Relaxed point defects in PAsIn2 (I-42d)

Each is one defect in a periodic cell, named by the atoms that it adds and removes. Nearby atoms may have rearranged, and its site needn't be the most stable one. Unless it was free, the lattice is the bulk crystal's, which may come from another functional.

P in place of one In atom (As32In63P33, charge +2), relaxed in r2SCAN:
128
Lattice="0 -12.0142 -12.0043 -12.0142 0 -12.0043 12.0142 0 -12.0043" pbc="T T T"
In -1.481 -10.527 -31.534
P -2.968 -9.026 -30.042
P 2.998 -9.02 -29.996
In -4.438 -10.522 -28.513
In 1.566 -10.514 -28.48
In -1.562 -7.516 -28.513
As -6.034 -9.016 -26.981
As -0.004 -9.009 -27.006
As 5.998 -9.023 -27.014
P -2.997 -6.009 -27.007
P 2.998 -6.013 -27.009
In -7.51 -10.644 -25.499
In -1.496 -10.584 -25.507
In 4.5 -10.583 -25.504
In 1.504 -7.452 -25.504
In -4.502 -7.449 -25.506
In -1.492 -4.572 -25.501
As -2.997 -9.012 -24.016
As 3.002 -9.018 -24.009
As 8.974 -9.019 -24.011
P -6.034 -6.037 -24.008
P 0.002 -6.016 -24.008
P 6.005 -6.014 -24.004
As -2.966 -2.973 -24.005
As 3.006 -3.036 -24.001
As -9.154 -9.153 -23.887
P -11.85 -11.846 -23.826
P -10.58 -10.52 -22.511
In -4.54 -10.514 -22.509
In 1.436 -10.516 -22.509
In 7.408 -10.519 -22.508
In -7.46 -7.517 -22.451
In -1.431 -7.519 -22.507
In 4.567 -7.521 -22.511
In -4.567 -4.507 -22.512
In 1.442 -4.542 -22.5
In -1.422 -1.489 -22.432
P -11.85 -9.196 -21.195
As -9.151 -11.888 -21.145
P -5.991 -9.02 -21.016
P 0.002 -9.016 -21.008
P 6.002 -9.012 -21.003
As -3.003 -6.015 -21.019
As 3.012 -6.021 -21
As 9.043 -6.046 -21.007
P 0.005 -3.034 -21.005
P 5.988 -2.987 -21.004
In 4.499 -10.457 -19.513
In -7.523 -10.394 -19.523
In -1.498 -10.447 -19.509
In -10.452 -7.603 -19.538
In -4.498 -7.568 -19.504
In 1.503 -7.588 -19.509
In 7.51 -7.588 -19.505
In -1.517 -4.463 -19.497
In 4.503 -4.453 -19.504
In -7.504 -4.437 -19.499
In -4.522 -1.588 -19.493
In 1.44 -1.564 -19.51
P -3.008 -9.021 -18.011
P 3.009 -9.017 -18.008
As -12.008 -6.045 -18.042
As -6.011 -6.014 -18.013
As 0.006 -6.017 -18.011
As 6.013 -6.015 -18.002
P -3.005 -3.012 -18.007
P 3.003 -2.985 -18.031
P 9.016 -3.007 -18.001
As 0.004 -0.005 -17.979
As 5.977 -0.004 -18.038
In -4.442 -10.517 -16.504
In 1.572 -10.527 -16.535
In -7.568 -7.502 -16.5
In -1.584 -7.501 -16.524
In 4.436 -7.517 -16.506
In -10.447 -4.51 -16.505
In -4.445 -4.515 -16.511
In 1.564 -4.514 -16.506
In 7.578 -4.51 -16.501
In -7.563 -1.52 -16.518
In -1.581 -1.52 -16.494
In 4.438 -1.503 -16.503
P -2.97 -12.01 -14.972
As 0 -9.02 -15.042
P -3.009 -6.013 -15.01
P 2.999 -6.043 -14.977
As -12.006 -2.97 -14.968
As -6.005 -3.011 -15.01
As 0.004 -3.008 -15.007
As 6.011 -3.008 -15.004
P -3.002 -0.001 -15.005
P 3.005 -0.008 -15.002
In -1.481 -10.511 -13.484
In 1.429 -7.461 -13.503
In -4.526 -7.438 -13.525
In -7.496 -4.587 -13.519
In -1.517 -4.563 -13.521
In 4.501 -4.573 -13.504
In -4.494 -1.455 -13.518
In -10.445 -1.421 -13.473
In 1.496 -1.437 -13.503
In 7.512 -1.437 -13.499
P -0.008 -5.994 -12.007
As -3.001 -3.006 -12
As 3.003 -3.005 -12.013
P -5.983 -0.007 -12
P 0 -0.004 -12.004
P 6 -0.012 -12.007
In -1.434 -7.537 -10.574
In -7.444 -1.51 -10.562
In -4.566 -4.512 -10.509
In 1.425 -4.48 -10.514
In -1.434 -1.501 -10.506
In 4.562 -1.508 -10.502
As 2.99 -5.986 -9.015
P -0.006 -3.004 -9.002
P 6.003 -3.011 -9.01
As -2.997 -0.005 -9
As 3.001 -0.005 -9.007
As 8.977 -0.004 -9.006
In -1.498 -4.444 -7.503
In -4.496 -1.565 -7.502
In 1.504 -1.568 -7.509
P 2.997 -3.008 -6.006
As -0.003 -0.009 -6.01
As 6.004 0 -6.005
In -1.559 -1.497 -4.496
P 3.007 -0.006 -3.019

One P vacancy (As32In64P31, charge +3), relaxed in r2SCAN:
127
Lattice="0 -12.0142 -12.0043 -12.0142 0 -12.0043 12.0142 0 -12.0043" pbc="T T T"
In -1.486 -10.444 -31.443
As -0.001 -12.005 -29.971
In -4.431 -10.509 -28.499
In 1.579 -10.491 -28.494
In -1.567 -7.51 -28.501
P -3.001 -12.005 -27.006
P 3.004 -12.006 -27.014
As -0.002 -9.003 -27.011
In -7.445 -10.595 -25.508
In -1.495 -10.571 -25.506
In 4.491 -10.553 -25.53
In -4.504 -7.451 -25.509
In 1.513 -7.449 -25.528
In -1.491 -4.634 -25.506
P -5.974 -12.011 -24.007
P 0.003 -12.005 -24.015
P 5.971 -12.006 -24.024
As -3.004 -9.006 -24.016
As 3.004 -9 -24.018
As 8.979 -8.974 -23.961
P 0.002 -6.034 -24.015
As 3.022 -3.026 -23.953
In -4.552 -10.496 -22.502
In 1.436 -10.503 -22.525
In 7.373 -10.518 -22.528
In -7.415 -7.478 -22.495
In -1.449 -7.52 -22.507
In 4.563 -7.507 -22.52
In 1.414 -4.566 -22.507
In -4.598 -4.525 -22.504
In -10.234 -10.17 -22.153
In -1.782 -1.834 -22.168
As -2.999 -12.012 -21.02
As 3.002 -12.005 -21.026
As 8.979 -11.946 -20.979
P -6.004 -9.005 -21.011
P 0.002 -9.005 -21.023
P 6.001 -8.997 -21.011
P 11.973 -8.954 -20.962
As -3.001 -5.997 -21.019
As 3.012 -6.007 -21.005
As 8.999 -5.999 -21.005
P 0.036 -3.045 -20.962
As 3.037 -0.054 -20.965
In -7.479 -10.416 -19.475
In -1.511 -10.43 -19.539
In 4.491 -10.442 -19.529
In -4.506 -7.554 -19.515
In 1.502 -7.583 -19.525
In 7.505 -7.57 -19.507
In -10.494 -7.514 -19.46
In -1.525 -4.482 -19.455
In -7.5 -4.439 -19.518
In 4.506 -4.438 -19.505
In -4.536 -1.577 -19.486
In 1.48 -1.559 -19.433
As 0.001 -12.012 -18.065
As 6.017 -11.98 -18.025
P -9.008 -8.996 -18.002
P -3.001 -9 -18.022
P 3.007 -9.005 -18.017
P 9.001 -8.998 -18
As -6.003 -5.995 -18.015
As 0.028 -6.014 -18.004
As 6.002 -6.008 -18.01
As 11.986 -5.985 -18.005
P -3.007 -2.993 -18.003
P 3.01 -3.008 -18
As 5.999 -0.019 -18.024
In -4.489 -10.482 -16.569
In 1.561 -10.539 -16.584
In -10.424 -4.525 -16.55
In -7.517 -1.514 -16.562
In -7.564 -7.485 -16.51
In -1.582 -7.474 -16.542
In 4.437 -7.505 -16.51
In -4.445 -4.503 -16.507
In 1.568 -4.495 -16.492
In 7.569 -4.509 -16.515
In -1.578 -1.502 -16.486
In 4.43 -1.495 -16.498
P 3.05 -11.979 -15.058
As 0.06 -8.981 -15.052
As 11.952 -3.031 -15.059
P 8.96 -0.029 -15.066
As -6.005 -8.999 -15.016
As 6.005 -9.002 -15.014
P -9.01 -5.992 -15.011
P -2.997 -5.998 -15.01
P 3.007 -6.005 -15.007
P 9 -6.009 -15.013
As -6.001 -2.993 -15.005
As 0.004 -2.993 -15.007
As 6 -3.011 -15.02
In -1.844 -10.228 -13.861
In -10.182 -1.78 -13.859
In -4.533 -7.404 -13.529
In 1.488 -7.382 -13.491
In -7.482 -4.584 -13.522
In 4.497 -4.56 -13.505
In -1.505 -4.545 -13.519
In -4.484 -1.439 -13.51
In 1.5 -1.421 -13.507
In 7.439 -1.415 -13.515
As 3.034 -8.986 -12.059
As 8.981 -3.022 -12.071
P -6.006 -5.997 -11.996
P -0.003 -5.971 -12.007
P 6.005 -6.003 -12.022
As -2.996 -2.996 -12.006
As 3 -2.995 -12.017
In -1.425 -7.442 -10.511
In -4.56 -4.49 -10.513
In 1.447 -4.482 -10.505
In -7.383 -1.486 -10.516
In -1.427 -1.492 -10.516
In 4.551 -1.505 -10.51
As 3.004 -5.999 -9.014
P -6.005 -3.007 -9.004
P 0.001 -2.997 -9.015
P 6.007 -2.993 -9.017
In -1.505 -4.42 -7.524
In -4.494 -1.561 -7.525
In 1.519 -1.572 -7.536
P -3.014 -3.006 -6.014
P 3.011 -2.997 -6.018
In -1.565 -1.472 -4.585

As in place of one In atom (As33In63P32, charge +2), relaxed in r2SCAN:
128
Lattice="0 -12.0142 -12.0043 -12.0142 0 -12.0043 12.0142 0 -12.0043" pbc="T T T"
In -1.504 -10.515 -31.515
P -2.986 -9.017 -30.03
P 2.996 -9.013 -29.995
In -4.443 -10.523 -28.511
In 1.564 -10.511 -28.482
In -1.566 -7.514 -28.509
As -0.007 -9.007 -27.006
As 5.996 -9.02 -27.013
P 2.996 -6.01 -27.009
In -7.498 -10.646 -25.52
In -1.5 -10.581 -25.507
In 4.498 -10.579 -25.504
In -4.503 -7.447 -25.506
In 1.501 -7.449 -25.504
In -1.497 -4.574 -25.504
As -9.091 -9.09 -23.951
As -3 -9.009 -24.015
As 2.999 -9.015 -24.01
As 8.975 -9.015 -24.013
P -0.002 -6.012 -24.009
P 6.002 -6.012 -24.005
As 3.001 -3.033 -24.005
P -11.92 -11.915 -23.899
As -10.569 -10.516 -22.507
In -4.545 -10.511 -22.509
In 1.433 -10.514 -22.509
In 7.41 -10.515 -22.508
In -7.445 -7.498 -22.453
In -1.434 -7.516 -22.507
In 4.563 -7.518 -22.512
In -4.57 -4.503 -22.51
In 1.436 -4.536 -22.501
In -1.444 -1.504 -22.442
As -9.086 -11.948 -21.078
P -11.924 -9.115 -21.12
P -5.993 -9.014 -21.014
P -0.001 -9.014 -21.009
P 5.999 -9.01 -21.004
As -3.006 -6.011 -21.019
As 3.006 -6.018 -21.003
As 9.028 -6.032 -21.003
P -0.002 -3.029 -21.005
P 5.99 -2.991 -21.002
In 4.496 -10.454 -19.513
In -7.507 -10.387 -19.502
In -1.502 -10.445 -19.51
In -10.46 -7.578 -19.518
In -4.498 -7.564 -19.503
In 1.498 -7.584 -19.509
In 7.501 -7.584 -19.505
In -1.519 -4.46 -19.497
In 4.498 -4.452 -19.506
In -7.505 -4.434 -19.5
In -4.522 -1.584 -19.494
In 1.436 -1.578 -19.492
As 6.002 -12.012 -18.011
P -3.01 -9.017 -18.011
P 3.004 -9.014 -18.01
As -6.013 -6.011 -18.012
As 0.002 -6.014 -18.011
As 6.007 -6.011 -18.002
P -3.008 -3.009 -18.007
P 3.003 -2.991 -18.022
P 9.01 -3.004 -18.003
As -0.001 0.001 -17.981
As 5.982 -0.006 -18.029
In -4.445 -10.511 -16.506
In 1.568 -10.524 -16.534
In -7.569 -7.498 -16.498
In -1.586 -7.499 -16.523
In 4.431 -7.514 -16.51
In -10.447 -4.508 -16.506
In -4.447 -4.511 -16.511
In 1.558 -4.511 -16.505
In 7.573 -4.507 -16.503
In -7.564 -1.519 -16.521
In -1.583 -1.516 -16.496
In 4.433 -1.5 -16.5
P -2.984 -12.012 -14.983
As -0.005 -9.018 -15.04
As 5.982 -9.009 -14.985
P -3.011 -6.01 -15.01
P 2.998 -6.033 -14.985
P 9.011 -6.007 -15.005
As -6.008 -3.009 -15.01
As 0.001 -3.004 -15.007
As 6.006 -3.006 -15.006
P -3.004 0.001 -15.004
P 3.001 -0.004 -15.002
In -1.502 -10.516 -13.503
In -4.527 -7.436 -13.523
In 1.425 -7.441 -13.52
In -7.499 -4.584 -13.519
In -1.519 -4.56 -13.521
In 4.497 -4.567 -13.504
In -4.495 -1.454 -13.519
In -10.455 -1.438 -13.495
In 1.493 -1.434 -13.503
In 7.504 -1.434 -13.501
P -0.012 -5.99 -12.007
P 5.985 -6.026 -12.007
As -3.003 -3.004 -12.001
As 3 -3.001 -12.012
As 9.034 -2.981 -12.008
P -5.986 -0.006 -12.003
P -0.004 0 -12.004
P 5.998 -0.008 -12.006
In -1.454 -7.515 -10.569
In -7.434 -1.521 -10.564
In -4.571 -4.509 -10.512
In 1.425 -4.479 -10.514
In -1.437 -1.499 -10.506
In 4.56 -1.504 -10.501
As 2.99 -5.984 -9.013
P -0.007 -3.001 -9.003
P 6.002 -3.007 -9.009
As -3.001 -0.003 -9.002
As 2.998 -0.002 -9.007
As 8.978 -0.002 -9.005
In -1.502 -4.437 -7.505
In -4.499 -1.563 -7.505
In 1.502 -1.566 -7.509
As -0.004 -6.03 -6.027
P 2.995 -3.007 -6.007
As -0.005 -0.006 -6.011
In -1.564 -1.495 -4.502
As -0.002 -2.979 -2.977
P 3.003 -0.007 -3.022
